Relaxed surfaces of ThPSe (P4/nmm)

Miller indices refer to the conventional cell with roughly a = 4.1 Å, c = 8.4 Å. A slab's termination, or an adsorbate's site, needn't be the most stable one. Unless it was free, the lattice is the bulk crystal's, which may come from another functional.

A (001) slab with F added as an adsorbate (FP4Se4Th4), relaxed in r2SCAN with the first 8 atoms held:
13
Lattice="4.0944 4.0944 0 -4.0944 4.0944 0 0 0 21.8154" pbc="T T F"
Se -1.024 3.071 6.496
Se 3.071 3.071 6.496
Th 1.024 1.024 7.577
Th 1.024 5.118 7.577
P -1.024 1.024 9.658
P -3.071 3.071 9.658
P 1.024 3.071 9.658
P -1.024 5.118 9.658
Th -1.024 3.071 11.794
Th 3.071 3.071 12.039
Se 1.023 1.023 12.788
Se 1.024 5.118 12.788
F 3.069 3.069 14.115
